Relaxed surfaces of YNi4In (F-43m)

Miller indices refer to the conventional cell with roughly a = 7.0 Å. A slab's termination, or an adsorbate's site, needn't be the most stable one. Unless it was free, the lattice is the bulk crystal's, which may come from another functional.

A (100) slab with N added as an adsorbate (6 In, 1 N, 24 Ni and 6 Y atoms), relaxed in RPBE with the first 25 atoms held:
37
Lattice="7.1335 0 0 0 7.1335 0 0 0 26.0003" pbc="T T F"
Y 0 0 6.652
Ni 4.551 0.723 7.446
Ni 6.411 2.585 7.435
Ni 0.723 4.549 7.435
Ni 2.583 6.41 7.446
In 2.106 2.101 7.758
In 5.028 5.032 7.758
Ni 4.471 2.671 9.031
Ni 2.662 4.462 9.031
Ni 6.269 0.877 9.192
Ni 0.865 6.257 9.192
Y 3.567 0 9.923
Y 0 3.567 9.913
Ni 2.702 2.673 10.827
Ni 4.432 4.461 10.827
Ni 0.897 0.866 10.922
Ni 6.236 6.268 10.922
In 5.338 1.783 11.75
In 1.795 5.35 11.75
Ni 0.897 2.701 12.579
Ni 6.236 4.433 12.579
Ni 2.702 0.894 12.674
Ni 4.432 6.239 12.674
Y 0 0 13.587
Y 3.567 3.567 13.577
Ni 0.859 4.447 14.307
Ni 2.635 6.263 14.332
Ni 6.317 2.639 14.392
Ni 4.455 0.914 14.457
In 1.932 1.633 15.622
In 4.606 5.766 15.902
Ni 4.515 2.784 16.066
Ni 2.531 4.229 16.057
Ni 1.039 6.247 16.102
Ni 6.286 0.814 16.211
Y 6.923 3.9 16.883
N 6.549 6.21 16.906

A (100) slab with N added as an adsorbate (6 In, 1 N, 24 Ni and 6 Y atoms), relaxed in RPBE with the first 25 atoms held:
37
Lattice="7.1335 0 0 0 7.1335 0 0 0 26.0003" pbc="T T F"
Y 0 0 6.652
Ni 4.551 0.723 7.446
Ni 6.411 2.585 7.435
Ni 0.723 4.549 7.435
Ni 2.583 6.41 7.446
In 2.106 2.101 7.758
In 5.028 5.032 7.758
Ni 4.471 2.671 9.031
Ni 2.662 4.462 9.031
Ni 6.269 0.877 9.192
Ni 0.865 6.257 9.192
Y 3.567 0 9.923
Y 0 3.567 9.913
Ni 2.702 2.673 10.827
Ni 4.432 4.461 10.827
Ni 0.897 0.866 10.922
Ni 6.236 6.268 10.922
In 5.338 1.783 11.75
In 1.795 5.35 11.75
Ni 0.897 2.701 12.579
Ni 6.236 4.433 12.579
Ni 2.702 0.894 12.674
Ni 4.432 6.239 12.674
Y 0 0 13.587
Y 3.567 3.567 13.577
Ni 0.86 4.438 14.339
Ni 4.479 0.902 14.417
Ni 6.264 2.687 14.36
Ni 2.66 6.236 14.424
In 2.057 1.505 15.638
In 5.071 5.618 15.642
Ni 2.66 4.312 16.017
Ni 0.743 6.228 16.029
Ni 6.267 0.892 16.275
Ni 4.463 2.703 16.264
Y 0.1 3.667 17.022
N 5.722 2.16 17.388

A (100) slab (6 In, 24 Ni and 6 Y atoms), relaxed in RPBE with the first 25 atoms held:
36
Lattice="7.1335 0 0 0 7.1335 0 0 0 26.0003" pbc="T T F"
Y 0 0 6.652
Ni 4.551 0.723 7.446
Ni 6.411 2.585 7.435
Ni 0.723 4.549 7.435
Ni 2.583 6.41 7.446
In 2.106 2.101 7.758
In 5.028 5.032 7.758
Ni 4.471 2.671 9.031
Ni 2.662 4.462 9.031
Ni 6.269 0.877 9.192
Ni 0.865 6.257 9.192
Y 3.567 0 9.923
Y 0 3.567 9.913
Ni 2.702 2.673 10.827
Ni 4.432 4.461 10.827
Ni 0.897 0.866 10.922
Ni 6.236 6.268 10.922
In 5.338 1.783 11.75
In 1.795 5.35 11.75
Ni 0.897 2.701 12.579
Ni 6.236 4.433 12.579
Ni 2.702 0.894 12.674
Ni 4.432 6.239 12.674
Y 0 0 13.587
Y 3.567 3.567 13.577
Ni 6.268 2.69 14.307
Ni 0.865 4.444 14.306
Ni 4.47 0.896 14.469
Ni 2.662 6.239 14.469
In 2.105 1.466 15.742
In 5.025 5.673 15.747
Ni 6.412 0.983 16.063
Ni 4.55 2.844 16.053
Ni 2.582 4.291 16.052
Ni 0.72 6.152 16.063
Y 7.132 3.569 16.844
